Relaxed structures from a DFT study of these cases:
- the reaction O-H* + MoO2Cl2 → O-MoO2Cl* + HCl at a full inhibitor layer of acetylacetone (enol) (bound by Hacac + OH* → C5H7O2* + H2O; 3.3 per nm²), less one molecule per cell, on amorphous HfO2 with 6.7 OH per nm²
- MoO2Cl2 adsorbed on a full inhibitor layer of acetylacetone (enol) (bound by Hacac + OH* → C5H7O2* + H2O; 3.3 per nm²), less one molecule per cell, on amorphous HfO2 with 6.7 OH per nm²
- the reaction MoO2Cl2 → MoO2Cl* + Cl* at a full inhibitor layer of acetylacetone (enol) (bound by Hacac + OH* → C5H7O2* + H2O; 3.3 per nm²), less one molecule per cell, on amorphous HfO2 with 6.7 OH per nm²
- the reaction MoO2Cl2 → MoO2Cl* + Cl* at a full inhibitor layer of acetylacetone (enol) (bound by Hacac + OH* → C5H7O2* + H2O; 3.3 per nm²) on amorphous HfO2 with 6.7 OH per nm²
- MoO2Cl2 adsorbed on a full inhibitor layer of acetylacetone (enol) (bound by Hacac + OH* → C5H7O2* + H2O; 3.3 per nm²) on amorphous HfO2 with 6.7 OH per nm²
- the reaction O-H* + MoO2Cl2 → O-MoO2Cl* + HCl at a full inhibitor layer of acetylacetone (enol) (bound by Hacac + OH* → C5H7O2* + H2O; 3.3 per nm²) on amorphous HfO2 with 6.7 OH per nm²

They can include metastable forms and reference structures, such as a clean host or a free molecule. Learned potentials proposed many of the starting structures, and made any amorphous part.

A slab (C20Cl2H38Hf28MoO69), relaxed in r2SCAN+rVV10 with the first 49 atoms held:
158
Lattice="11.0452 0 0 -0.3012 10.8186 0 0 0 32.5" pbc="T T F"
H 3.936 6.808 6
O 4.147 7.473 6.655
H 0.503 1.544 7.021
H 2.618 3.776 7.005
O 1.034 0.885 7.479
O 1.971 3.436 7.627
H 6.892 8.544 7.691
O 1.544 9.102 7.869
O 9.528 8.735 8.066
Hf 3.057 7.979 8.209
H 4.377 10.627 8.22
O 2.018 6.307 8.3
O 4.565 9.685 8.312
O 6.901 8.257 8.61
Hf -0.088 9.996 8.559
O 10.165 4.413 8.75
Hf 2.333 1.742 8.914
O 4.261 1.958 8.916
Hf 1.026 4.792 8.981
H 6.879 6.044 8.958
O 9.872 0.572 9.287
O 6.962 5.309 9.578
O 7.571 2.533 9.751
Hf 8.725 8.243 9.782
O 1.72 0.124 9.932
Hf 5.617 9.168 10.042
O 1.548 3.061 10.13
Hf 8.717 4.309 10.109
O 3.958 7.954 10.117
Hf 5.618 2.347 10.356
O 9.403 6.454 10.389
O 10.53 9.066 10.431
O 5.564 0.263 10.567
Hf 8.797 1.012 10.78
O 7.66 9.826 10.836
O 0.983 5.385 10.872
O 5.046 4.194 10.951
O 6.887 7.56 10.973
O 9.74 2.813 11.216
Hf 6.206 5.764 11.69
O 1.466 8.172 11.661
Hf 0.733 10.249 11.7
Hf -0.152 6.857 11.828
Hf 0.517 3.438 11.92
O 7.726 4.499 11.956
O 4.279 2.079 12.061
O 6.846 1.814 12.203
Hf 3.387 7.977 12.179
O 5.192 9.052 12.168
O 9.98 0.184 12.225
O 1.022 1.501 12.342
O 4.154 6.152 12.387
O 10.258 5.071 12.599
O 2.795 10.2 12.589
Hf 5.181 0.309 12.687
Hf 4.013 3.936 12.766
O 9.434 8.095 12.805
Hf 7.346 8.691 12.798
O 2.051 4.136 13.182
O 6.755 6.885 13.505
Hf 7.36 3.176 13.603
O 5.741 4.359 13.589
O 6.673 10.458 13.569
O 0.42 9.92 13.678
Hf 10.719 1.089 13.931
O 0.487 6.76 14.022
O -0.019 3.188 14.113
O 8.833 1.812 14.242
O 3.119 8.174 14.293
O 4.39 0.27 14.614
O 3.773 2.853 14.6
Hf 10.151 5.097 14.575
O 8.233 4.795 14.666
Hf 10.101 8.606 14.719
Hf 2.204 10.246 14.689
O 7.937 8.71 14.877
O 1.501 1.222 15.044
O 6.508 1.912 15.128
Hf 1.887 3.269 15.085
H 4.935 6.372 15.137
Hf 7.919 0.247 15.252
O 9.614 10.525 15.278
Hf 1.956 7.113 15.405
Hf 7.443 6.666 15.487
O 9.536 6.802 15.552
O 2.657 5.197 15.686
O 0.987 8.821 15.776
Hf 4.727 1.759 16.025
O 5.367 6.333 16.005
H 6.255 4.054 16.64
O 6.148 10.391 16.574
O 5.351 3.691 16.745
O 3.137 0.126 16.791
Cl -0.023 4.146 16.778
O 2.977 2.974 16.974
O 7.472 5.158 17.052
O 8.621 1.052 17.193
H 0.487 0.285 17.306
Hf 3.953 5.043 17.35
O 3.011 7.154 17.267
O 7.841 7.787 17.354
H 3.575 7.884 17.544
H 4.21 9.463 17.661
H 2.627 2.678 17.825
H 0.715 9.506 17.773
C 6.173 10.086 17.828
C 2.512 0.187 17.936
O 0.371 7.244 17.875
H 5.394 8.162 17.993
C 0.802 10.561 18.032
O 5.115 1.423 18.118
C 5.085 9.18 18.245
H 7.786 2.976 18.326
C 7.855 5.084 18.267
C 8.411 0.658 18.378
C 8.469 7.427 18.408
O 2.269 5.208 18.603
H 9.539 9.262 18.561
C 7.096 10.579 18.724
O 5.126 6.133 18.798
C 8.488 6.13 18.912
C 7.557 3.815 18.978
H 0.434 10.727 19.04
C 3.135 0.636 19.09
C 4.457 1.106 19.146
H 9.971 1.946 19.092
Mo 1.522 6.77 19.052
H 6.481 3.772 19.175
C 9.169 8.478 19.216
O 4.047 3.707 19.259
H 4.841 9.217 19.301
C 9.303 1.176 19.471
O 2.441 8.088 19.661
H 9.986 8.038 19.778
H 6.992 10.302 19.762
H 9.89 0.348 19.875
H 8.102 3.748 19.917
H 8.943 5.957 19.876
H 8.483 8.922 19.935
H 2.604 0.487 20.019
H 6.521 7.837 20.016
C 5.144 6.193 20.081
H 8.709 1.568 20.297
H 6.026 1.802 20.426
C 3.855 4.145 20.429
C 5.147 1.163 20.475
H 5.457 0.152 20.75
C 5.908 7.308 20.736
H 2.583 2.48 20.911
C 4.462 5.313 20.909
Cl 0.348 6.131 20.95
H 5.196 8.003 21.191
H 4.471 1.503 21.255
C 2.898 3.428 21.336
H 2.015 4.068 21.431
H 6.54 6.913 21.532
H 4.399 5.544 21.964
H 3.305 3.29 22.34

A slab (C20Cl2H38Hf28MoO69), relaxed in r2SCAN+rVV10 with the first 49 atoms held:
158
Lattice="11.0452 0 0 -0.3012 10.8186 0 0 0 32.5" pbc="T T F"
H 3.936 6.808 6
O 4.147 7.473 6.655
H 0.503 1.544 7.021
H 2.618 3.776 7.005
O 1.034 0.885 7.479
O 1.971 3.436 7.627
H 6.892 8.544 7.691
O 1.544 9.102 7.869
O 9.528 8.735 8.066
Hf 3.057 7.979 8.209
H 4.377 10.627 8.22
O 2.018 6.307 8.3
O 4.565 9.685 8.312
O 6.901 8.257 8.61
Hf -0.088 9.996 8.559
O 10.165 4.413 8.75
Hf 2.333 1.742 8.914
O 4.261 1.958 8.916
Hf 1.026 4.792 8.981
H 6.879 6.044 8.958
O 9.872 0.572 9.287
O 6.962 5.309 9.578
O 7.571 2.533 9.751
Hf 8.725 8.243 9.782
O 1.72 0.124 9.932
Hf 5.617 9.168 10.042
O 1.548 3.061 10.13
Hf 8.717 4.309 10.109
O 3.958 7.954 10.117
Hf 5.618 2.347 10.356
O 9.403 6.454 10.389
O 10.53 9.066 10.431
O 5.564 0.263 10.567
Hf 8.797 1.012 10.78
O 7.66 9.826 10.836
O 0.983 5.385 10.872
O 5.046 4.194 10.951
O 6.887 7.56 10.973
O 9.74 2.813 11.216
Hf 6.206 5.764 11.69
O 1.466 8.172 11.661
Hf 0.733 10.249 11.7
Hf -0.152 6.857 11.828
Hf 0.517 3.438 11.92
O 7.726 4.499 11.956
O 4.279 2.079 12.061
O 6.846 1.814 12.203
Hf 3.387 7.977 12.179
O 5.192 9.052 12.168
O 9.982 0.183 12.223
O 1.021 1.501 12.342
O 4.152 6.152 12.388
O 10.257 5.07 12.597
O 2.794 10.202 12.588
Hf 5.182 0.309 12.688
Hf 4.013 3.934 12.767
O 9.435 8.095 12.808
Hf 7.347 8.688 12.802
O 2.05 4.135 13.182
O 6.756 6.883 13.507
Hf 7.359 3.176 13.605
O 5.739 4.359 13.59
O 6.674 10.457 13.569
O 0.42 9.919 13.679
Hf 10.718 1.088 13.93
O 0.491 6.755 14.017
O -0.02 3.187 14.113
O 8.832 1.811 14.239
O 3.126 8.18 14.289
O 4.388 0.27 14.613
O 3.771 2.85 14.6
Hf 10.151 5.097 14.574
O 8.234 4.795 14.668
Hf 10.103 8.606 14.723
Hf 2.204 10.245 14.689
O 7.936 8.708 14.883
O 1.499 1.22 15.043
O 6.505 1.914 15.127
Hf 1.885 3.267 15.086
H 4.942 6.351 15.135
Hf 7.918 0.249 15.252
O 9.613 10.525 15.276
Hf 1.967 7.11 15.393
Hf 7.445 6.666 15.496
O 9.538 6.802 15.554
O 2.661 5.195 15.68
O 0.985 8.808 15.776
Hf 4.725 1.758 16.028
O 5.364 6.334 16.009
H 6.244 4.057 16.641
O 6.142 10.398 16.571
O 5.342 3.691 16.748
O 3.136 0.123 16.787
Cl -0.023 4.155 16.777
O 2.969 2.971 16.974
O 7.468 5.156 17.055
O 8.621 1.057 17.189
H 0.487 0.254 17.268
O 2.995 7.156 17.266
Hf 3.942 5.043 17.356
O 7.845 7.781 17.367
H 3.556 7.89 17.539
H 4.206 9.466 17.665
H 2.617 2.674 17.824
H 0.714 9.494 17.8
C 6.17 10.091 17.825
C 2.505 0.184 17.929
O 0.351 7.273 17.946
H 5.393 8.165 17.984
C 0.795 10.559 18.02
O 5.106 1.423 18.121
C 5.085 9.183 18.243
H 7.731 2.966 18.322
C 7.846 5.076 18.272
C 8.411 0.662 18.374
C 8.462 7.418 18.426
O 2.25 5.21 18.595
H 9.539 9.246 18.608
C 7.096 10.583 18.719
O 5.11 6.133 18.805
C 8.479 6.118 18.924
C 7.533 3.809 18.98
H 0.413 10.759 19.016
C 3.124 0.631 19.086
C 4.445 1.104 19.146
H 9.973 1.948 19.089
Mo 1.528 6.775 19.084
H 6.461 3.791 19.198
O 4.025 3.708 19.261
C 9.146 8.464 19.252
H 4.848 9.215 19.3
C 9.301 1.18 19.468
O 2.472 8.081 19.678
H 9.944 8.018 19.836
H 6.995 10.303 19.756
H 9.883 0.35 19.876
H 8.094 3.728 19.91
H 8.927 5.94 19.89
H 2.591 0.482 20.013
H 6.521 7.814 20.038
H 8.442 8.914 19.952
C 5.117 6.195 20.088
H 8.705 1.575 20.291
H 5.974 1.849 20.447
C 3.834 4.143 20.433
C 5.13 1.164 20.478
H 5.496 0.165 20.724
C 5.87 7.315 20.746
H 2.544 2.488 20.898
C 4.432 5.314 20.913
Cl 0.37 6.144 20.992
H 5.147 8.032 21.147
H 4.436 1.444 21.265
C 2.892 3.413 21.348
H 2.029 4.066 21.508
H 6.459 6.934 21.581
H 4.361 5.546 21.968
H 3.337 3.225 22.327

A slab (C20Cl2H38Hf28MoO69), relaxed in r2SCAN+rVV10 with the first 49 atoms held:
158
Lattice="11.0452 0 0 -0.3012 10.8186 0 0 0 32.5" pbc="T T F"
H 3.936 6.808 6
O 4.147 7.473 6.655
H 0.503 1.544 7.021
H 2.618 3.776 7.005
O 1.034 0.885 7.479
O 1.971 3.436 7.627
H 6.892 8.544 7.691
O 1.544 9.102 7.869
O 9.528 8.735 8.066
Hf 3.057 7.979 8.209
H 4.377 10.627 8.22
O 2.018 6.307 8.3
O 4.565 9.685 8.312
O 6.901 8.257 8.61
Hf -0.088 9.996 8.559
O 10.165 4.413 8.75
Hf 2.333 1.742 8.914
O 4.261 1.958 8.916
Hf 1.026 4.792 8.981
H 6.879 6.044 8.958
O 9.872 0.572 9.287
O 6.962 5.309 9.578
O 7.571 2.533 9.751
Hf 8.725 8.243 9.782
O 1.72 0.124 9.932
Hf 5.617 9.168 10.042
O 1.548 3.061 10.13
Hf 8.717 4.309 10.109
O 3.958 7.954 10.117
Hf 5.618 2.347 10.356
O 9.403 6.454 10.389
O 10.53 9.066 10.431
O 5.564 0.263 10.567
Hf 8.797 1.012 10.78
O 7.66 9.826 10.836
O 0.983 5.385 10.872
O 5.046 4.194 10.951
O 6.887 7.56 10.973
O 9.74 2.813 11.216
Hf 6.206 5.764 11.69
O 1.466 8.172 11.661
Hf 0.733 10.249 11.7
Hf -0.152 6.857 11.828
Hf 0.517 3.438 11.92
O 7.726 4.499 11.956
O 4.279 2.079 12.061
O 6.846 1.814 12.203
Hf 3.387 7.977 12.179
O 5.192 9.052 12.168
O 9.984 0.176 12.238
O 1.015 1.497 12.362
O 4.186 6.153 12.355
O 10.272 5.047 12.574
O 2.793 10.188 12.602
Hf 5.185 0.314 12.686
Hf 4.037 3.963 12.804
O 9.407 8.121 12.775
Hf 7.354 8.697 12.778
O 2.039 4.096 13.152
O 6.799 6.865 13.497
Hf 7.42 3.169 13.6
O 5.786 4.317 13.612
O 6.67 10.44 13.583
O 0.447 9.916 13.708
O 0.413 6.863 13.879
Hf 10.727 1.068 13.966
O -0.082 3.147 14.159
O 8.818 1.741 14.295
O 3.036 8.14 14.299
Hf 10.249 5.119 14.544
O 4.38 0.225 14.616
O 3.77 2.82 14.613
Hf 10.124 8.614 14.693
Hf 2.234 10.137 14.703
O 8.287 4.739 14.765
O 7.947 8.703 14.872
Hf 1.853 3.313 15.044
O 1.494 1.244 15.099
O 6.523 1.824 15.124
O 3.278 5.397 15.113
Hf 7.904 0.168 15.297
H 4.969 7.098 15.302
O 9.625 10.503 15.328
Hf 7.536 6.663 15.43
Hf 1.818 6.866 15.359
O 9.581 6.815 15.55
O 0.803 4.991 15.779
O 0.961 8.67 15.833
Hf 4.753 1.747 15.97
O 5.46 6.7 16.044
O 5.48 3.725 16.576
O 6.006 10.249 16.554
H 6.422 3.96 16.665
O 3.221 0.261 16.846
Hf 4.165 5.215 16.819
O 2.96 3.367 16.966
O 7.408 5.296 17.139
O 8.457 0.818 17.338
O 2.619 6.63 17.317
O 7.962 7.832 17.34
H 0.601 0.239 17.387
H 4.012 9.026 17.461
H 2.438 3.221 17.771
H 1.01 9.545 17.848
C 5.939 9.892 17.787
C 2.623 0.371 17.991
O 5.199 1.668 18.089
H 8.625 3.056 18.078
C 8.206 5.123 18.128
H 2.142 6.51 18.148
H 5.25 7.944 18.052
C 0.971 10.6 18.123
C 8.822 7.461 18.194
C 4.845 8.951 18.154
H 9.681 9.412 18.259
C 8.167 0.393 18.502
C 9.03 6.133 18.593
Cl 0.5 3.46 18.84
C 8.165 3.78 18.757
C 6.824 10.321 18.764
H 7.126 3.463 18.878
C 9.637 8.516 18.874
O 4.435 5.388 18.964
C 3.199 0.981 19.104
C 4.486 1.532 19.126
H 10.645 8.144 19.061
H 0.575 10.737 19.127
H 4.506 9.097 19.178
H 9.908 1.354 19.305
H 9.742 5.922 19.379
H 6.612 6.842 19.491
C 8.998 0.876 19.654
H 8.692 3.759 19.708
H 9.189 8.771 19.838
H 6.673 9.983 19.781
C 4.651 6.168 19.942
H 2.632 0.965 20.024
O 1.716 5.747 19.994
H 8.438 1.601 20.249
H 9.248 0.055 20.326
C 6.081 6.378 20.325
C 5.074 2.006 20.418
H 5.164 3.095 20.377
H 6.079 1.594 20.523
H 6.551 5.406 20.485
C 2.303 6.682 20.682
C 3.671 6.876 20.667
Mo 1.174 3.999 21.043
H 6.196 6.988 21.218
H 0.437 7.599 21.167
H 4.464 1.745 21.279
H 4.047 7.625 21.352
C 1.448 7.536 21.566
Cl 0.59 1.833 21.671
O 2.727 4.009 21.715
H 1.873 8.533 21.682
O 0.136 4.854 22.062
H 1.373 7.077 22.555

A slab (C20Cl2H38Hf28MoO69), relaxed in r2SCAN+rVV10 with the first 49 atoms held:
158
Lattice="11.0452 0 0 -0.3012 10.8186 0 0 0 32.5" pbc="T T F"
H 3.936 6.808 6
O 4.147 7.473 6.655
H 0.503 1.544 7.021
H 2.618 3.776 7.005
O 1.034 0.885 7.479
O 1.971 3.436 7.627
H 6.892 8.544 7.691
O 1.544 9.102 7.869
O 9.528 8.735 8.066
Hf 3.057 7.979 8.209
H 4.377 10.627 8.22
O 2.018 6.307 8.3
O 4.565 9.685 8.312
O 6.901 8.257 8.61
Hf -0.088 9.996 8.559
O 10.165 4.413 8.75
Hf 2.333 1.742 8.914
O 4.261 1.958 8.916
Hf 1.026 4.792 8.981
H 6.879 6.044 8.958
O 9.872 0.572 9.287
O 6.962 5.309 9.578
O 7.571 2.533 9.751
Hf 8.725 8.243 9.782
O 1.72 0.124 9.932
Hf 5.617 9.168 10.042
O 1.548 3.061 10.13
Hf 8.717 4.309 10.109
O 3.958 7.954 10.117
Hf 5.618 2.347 10.356
O 9.403 6.454 10.389
O 10.53 9.066 10.431
O 5.564 0.263 10.567
Hf 8.797 1.012 10.78
O 7.66 9.826 10.836
O 0.983 5.385 10.872
O 5.046 4.194 10.951
O 6.887 7.56 10.973
O 9.74 2.813 11.216
Hf 6.206 5.764 11.69
O 1.466 8.172 11.661
Hf 0.733 10.249 11.7
Hf -0.152 6.857 11.828
Hf 0.517 3.438 11.92
O 7.726 4.499 11.956
O 4.279 2.079 12.061
O 6.846 1.814 12.203
Hf 3.387 7.977 12.179
O 5.192 9.052 12.168
O 9.915 0.134 12.264
O 0.94 1.445 12.309
O 4.205 6.143 12.263
O 10.293 5.048 12.58
O 2.798 10.192 12.579
Hf 5.177 0.315 12.674
Hf 3.999 4.012 12.815
O 9.403 8.094 12.784
Hf 7.356 8.692 12.778
O 2.052 3.794 13.211
O 6.804 6.849 13.482
Hf 7.428 3.152 13.607
O 6.645 10.419 13.607
O 0.439 9.867 13.69
O 5.736 4.256 13.759
Hf 10.697 1.033 13.942
O 0.444 6.874 13.851
O 10.916 3.116 14.129
O 8.791 1.698 14.277
O 3.123 8.184 14.269
Hf 10.3 5.096 14.548
O 4.346 0.312 14.598
O 3.316 5.499 14.567
O 8.316 4.736 14.706
Hf 10.148 8.583 14.691
Hf 2.241 10.123 14.671
O 7.956 8.675 14.878
O 1.542 1.136 14.969
O 3.817 2.985 14.996
O 6.556 1.813 15.152
Hf 1.71 3.138 15.227
Hf 7.918 0.139 15.295
Hf 1.911 6.857 15.274
H 5.069 7.091 15.312
O 9.634 10.473 15.336
Hf 7.592 6.618 15.412
O 9.63 6.789 15.559
O 0.921 5.062 15.686
O 1.034 8.627 15.808
O 5.537 6.538 15.964
Hf 4.869 1.608 16.09
Hf 4.247 4.852 16.119
O 5.876 10.3 16.497
O 3.159 0.218 16.86
O 5.602 3.561 16.891
H 6.539 3.849 16.871
Cl 0.012 2.638 17.146
O 2.844 3.562 17.082
O 7.56 5.178 17.097
O 3.014 6.32 17.095
H 4.003 8.818 17.104
O 7.95 7.761 17.341
H 0.229 10.788 17.296
O 8.337 0.699 17.382
H 2.394 5.962 17.748
C 5.801 9.802 17.691
H 2.215 3.734 17.797
C 4.695 8.837 17.94
H 1.041 9.374 17.933
C 2.51 0.31 17.976
H 5.12 7.836 18.026
H 8.645 2.965 18.073
C 8.323 5.052 18.116
C 0.901 10.446 18.088
O 5.118 1.477 18.215
C 8.793 7.422 18.226
H 9.61 9.39 18.354
C 8.004 0.257 18.52
C 9.07 6.107 18.612
C 6.671 10.148 18.708
C 8.317 3.726 18.784
H 4.157 9.072 18.859
C 9.5 8.508 18.979
C 3.013 0.964 19.104
H 7.291 3.474 19.074
H 5.932 5.808 19.064
H 0.447 10.643 19.057
C 4.313 1.458 19.193
O 1.425 5.101 19.234
H 10.476 8.163 19.321
H 9.715 1.185 19.405
H 9.76 5.929 19.422
C 8.756 0.771 19.715
H 8.975 3.711 19.652
H 6.5 9.744 19.698
H 8.917 8.779 19.863
H 2.377 1.028 19.975
H 6.602 7.149 20.021
C 6.007 6.24 20.064
H 8.177 1.567 20.187
H 5.084 3.032 20.377
C 4.849 1.97 20.495
O 3.819 5.516 20.486
H 8.592 10.807 20.46
C 4.648 6.483 20.615
H 5.785 1.452 20.719
H 6.525 5.505 20.689
Mo 1.825 5.198 20.878
C 4.317 7.69 21.231
H 4.142 1.86 21.314
H 5.066 8.464 21.295
O 2.223 3.662 21.452
H 1.92 9.736 21.55
O 2.077 7.09 21.635
C 3.035 7.953 21.681
Cl 10.809 5.398 21.894
C 2.653 9.286 22.224
H 3.509 9.952 22.308
H 2.168 9.165 23.193

A slab (C15Cl2H32Hf28MoO68), relaxed in r2SCAN+rVV10 with the first 49 atoms held:
146
Lattice="11.0452 0 0 -0.3012 10.8186 0 0 0 30" pbc="T T F"
H 3.936 6.808 6
O 4.147 7.473 6.655
H 0.503 1.544 7.021
H 2.618 3.776 7.005
O 1.034 0.885 7.479
O 1.971 3.436 7.627
H 6.892 8.544 7.691
O 1.544 9.102 7.87
O 9.528 8.735 8.066
Hf 3.057 7.979 8.209
H 4.377 10.627 8.22
O 2.018 6.307 8.3
O 4.565 9.685 8.312
O 6.901 8.257 8.61
Hf -0.088 9.996 8.559
O 10.165 4.413 8.75
Hf 2.333 1.742 8.914
O 4.261 1.958 8.916
Hf 1.026 4.792 8.981
H 6.879 6.044 8.958
O 9.872 0.572 9.287
O 6.962 5.309 9.578
O 7.571 2.533 9.751
Hf 8.725 8.243 9.782
O 1.72 0.124 9.932
Hf 5.617 9.168 10.042
O 1.548 3.061 10.13
Hf 8.717 4.309 10.109
O 3.958 7.954 10.117
Hf 5.618 2.347 10.356
O 9.403 6.454 10.389
O 10.53 9.066 10.431
O 5.564 0.263 10.567
Hf 8.797 1.012 10.78
O 7.66 9.826 10.836
O 0.983 5.385 10.872
O 5.046 4.194 10.951
O 6.887 7.56 10.973
O 9.74 2.813 11.216
Hf 6.206 5.764 11.69
O 1.466 8.172 11.661
Hf 0.733 10.249 11.7
Hf -0.152 6.857 11.828
Hf 0.517 3.438 11.92
O 7.726 4.499 11.956
O 4.279 2.079 12.061
O 6.846 1.814 12.203
Hf 3.387 7.977 12.179
O 5.192 9.052 12.168
O 9.976 0.163 12.239
O 0.997 1.494 12.334
O 4.181 6.145 12.37
O 10.278 5.045 12.595
O 2.787 10.196 12.584
Hf 5.185 0.322 12.671
O 9.407 8.111 12.768
Hf 7.363 8.68 12.758
Hf 4.031 3.935 12.859
O 2.037 4.024 13.22
O 6.813 6.861 13.506
O 6.702 10.452 13.523
Hf 7.436 3.191 13.589
O 5.789 4.327 13.626
O 0.44 9.9 13.699
Hf 10.753 1.063 13.944
O 0.387 6.886 13.874
O 8.852 1.757 14.246
O -0.083 3.146 14.21
O 3.056 8.129 14.263
O 4.404 0.196 14.59
Hf 10.239 5.13 14.568
Hf 10.117 8.629 14.69
Hf 2.245 10.153 14.691
O 3.795 2.802 14.767
O 8.277 4.757 14.833
O 7.951 8.733 14.831
O 1.554 1.185 15.023
O 6.56 1.869 15.018
O 3.276 5.399 15.128
Hf 7.902 0.181 15.191
Hf 1.849 3.272 15.185
H 4.951 7.01 15.153
Hf 1.823 6.866 15.29
O 9.631 10.523 15.353
Hf 7.526 6.707 15.473
O 9.57 6.861 15.618
O 0.805 5.073 15.763
O 0.99 8.662 15.813
Hf 4.901 1.601 16.027
O 5.42 6.733 15.96
H 10.435 2.489 16.395
O 6.051 10.698 16.526
O 5.585 3.646 16.639
O 3.269 0.137 16.834
H 6.528 3.845 16.767
Hf 4.283 5.142 16.756
O 0.196 2.672 16.906
H 5.86 9.816 16.86
O 2.927 3.509 17.104
O 7.538 8.093 17.232
O 7.387 5.426 17.281
H 0.717 0.259 17.431
O 2.519 6.579 17.366
Cl 8.737 1.589 17.69
H 0.185 7.685 17.709
H 0.913 9.465 17.748
H 2.481 3.308 17.946
C 2.736 0.094 18.02
C 1.018 10.479 18.125
O 5.176 1.623 18.171
H -0.057 6.024 18.18
C 7.55 5.553 18.549
C 1.897 6.683 18.501
C 0.442 6.953 18.473
C 7.808 7.982 18.469
Mo 10.755 2.683 18.803
O 4.545 5.644 18.784
H 8.952 9.733 18.83
H 7.658 3.445 18.905
H 7.238 9.974 18.991
O 10.126 4.209 19.124
H 0.645 10.558 19.144
C 3.426 0.43 19.176
C 4.651 1.111 19.196
O 1.359 2.78 19.226
C 7.871 6.765 19.153
C 8.039 9.263 19.209
C 7.288 4.346 19.388
H 0.058 7.249 19.447
H 6.206 4.23 19.474
C 2.564 6.501 19.709
C 3.882 6.059 19.795
H 2.936 0.239 20.121
H 8.07 6.774 20.216
H 6.441 1.299 20.331
H 8.134 9.119 20.284
H 7.72 4.445 20.383
C 5.364 1.343 20.496
Cl 10.065 1.396 20.611
H 2.023 6.704 20.621
H 5.132 2.352 20.85
H 5.536 6.549 21.015
C 4.589 6.014 21.11
H 5.063 0.633 21.264
H 4.837 4.978 21.354
H 3.995 6.443 21.913

A slab (C15Cl2H32Hf28MoO68), relaxed in r2SCAN+rVV10 with the first 49 atoms held:
146
Lattice="11.0452 0 0 -0.3012 10.8186 0 0 0 30" pbc="T T F"
H 3.936 6.808 6
O 4.147 7.473 6.655
H 0.503 1.544 7.021
H 2.618 3.776 7.005
O 1.034 0.885 7.479
O 1.971 3.436 7.627
H 6.892 8.544 7.691
O 1.544 9.102 7.87
O 9.528 8.735 8.066
Hf 3.057 7.979 8.209
H 4.377 10.627 8.22
O 2.018 6.307 8.3
O 4.565 9.685 8.312
O 6.901 8.257 8.61
Hf -0.088 9.996 8.559
O 10.165 4.413 8.75
Hf 2.333 1.742 8.914
O 4.261 1.958 8.916
Hf 1.026 4.792 8.981
H 6.879 6.044 8.958
O 9.872 0.572 9.287
O 6.962 5.309 9.578
O 7.571 2.533 9.751
Hf 8.725 8.243 9.782
O 1.72 0.124 9.932
Hf 5.617 9.168 10.042
O 1.548 3.061 10.13
Hf 8.717 4.309 10.109
O 3.958 7.954 10.117
Hf 5.618 2.347 10.356
O 9.403 6.454 10.389
O 10.53 9.066 10.431
O 5.564 0.263 10.567
Hf 8.797 1.012 10.78
O 7.66 9.826 10.836
O 0.983 5.385 10.872
O 5.046 4.194 10.951
O 6.887 7.56 10.973
O 9.74 2.813 11.216
Hf 6.206 5.764 11.69
O 1.466 8.172 11.661
Hf 0.733 10.249 11.7
Hf -0.152 6.857 11.828
Hf 0.517 3.438 11.92
O 7.726 4.499 11.956
O 4.279 2.079 12.061
O 6.846 1.814 12.203
Hf 3.387 7.977 12.179
O 5.192 9.052 12.168
O 9.964 0.179 12.256
O 0.998 1.491 12.345
O 4.188 6.152 12.379
O 10.267 5.041 12.603
O 2.79 10.192 12.588
Hf 5.144 0.319 12.691
Hf 4.049 3.935 12.832
O 9.397 8.123 12.792
Hf 7.367 8.718 12.753
O 2.06 4.097 13.17
O 6.813 6.875 13.434
Hf 7.422 3.184 13.568
O 5.803 4.385 13.605
O 6.684 10.463 13.561
O 0.423 9.906 13.708
O 0.424 6.841 13.883
Hf 10.748 1.073 13.979
O -0.032 3.143 14.176
O 8.837 1.794 14.26
O 3.028 8.103 14.26
O 4.382 0.162 14.631
O 3.826 2.755 14.596
Hf 10.277 5.112 14.588
Hf 10.133 8.615 14.711
Hf 2.218 10.108 14.72
O 8.272 4.721 14.883
O 7.901 8.688 14.92
O 1.561 1.187 15.036
O 6.479 1.935 15.005
Hf 1.919 3.294 15.084
H 5.123 6.112 15.063
Hf 7.849 0.268 15.224
O 3.264 5.231 15.327
Hf 7.523 6.645 15.31
Hf 1.892 6.822 15.358
O 9.573 10.525 15.365
O 9.57 6.83 15.546
O 0.82 5.012 15.805
O 0.956 8.616 15.81
O 5.562 6.257 15.924
Hf 4.798 1.645 16.039
H 5.504 9.844 16.336
H 6.436 3.827 16.382
O 5.971 10.666 16.529
O 5.587 3.627 16.789
O 2.854 10.801 16.845
O 3.097 3.067 16.931
Hf 4.175 5.075 17.099
O 8.259 1.694 17.161
O 2.757 6.741 17.305
H 0.272 10.499 17.337
O 7.697 6.933 17.422
Cl 0.153 2.411 17.451
H 9.196 9.47 17.647
H 2.725 2.854 17.796
O 9.374 4.609 17.98
H 2.773 7.408 17.993
C 2.271 10.791 18.003
C 8.569 7.499 18.133
H 0.977 9.086 18.067
H 7.484 9.352 18.067
O 5.073 1.479 18.21
C 0.918 10.173 18.152
C 8.478 8.985 18.322
Mo 9.029 2.619 18.384
O 5.185 6.288 18.57
C 9.98 5.487 18.715
C 9.637 6.828 18.77
H 0.896 4.698 18.889
O 3.38 4.371 19.03
H 0.476 10.457 19.106
C 3.167 0.477 19.154
C 4.444 1.068 19.215
H 8.753 9.288 19.333
H 10.272 7.445 19.392
C 0.082 5.013 19.547
O 9.456 1.571 19.632
Cl 7.325 3.634 19.606
C 5.183 6.431 19.829
H 6.049 8.374 19.766
H 2.644 0.313 20.086
H 10.838 4.141 20.143
H 0.442 5.793 20.215
C 3.553 4.659 20.26
H 7.125 7.098 20.326
C 6.1 7.477 20.383
H 6.095 0.752 20.508
C 5.109 1.221 20.552
C 4.405 5.665 20.706
H 5.291 2.278 20.752
H 2.287 3.01 20.765
C 2.77 3.852 21.259
H 4.524 0.782 21.357
H 5.875 7.717 21.421
H 2.005 4.476 21.726
H 4.486 5.844 21.769
H 3.42 3.492 22.057
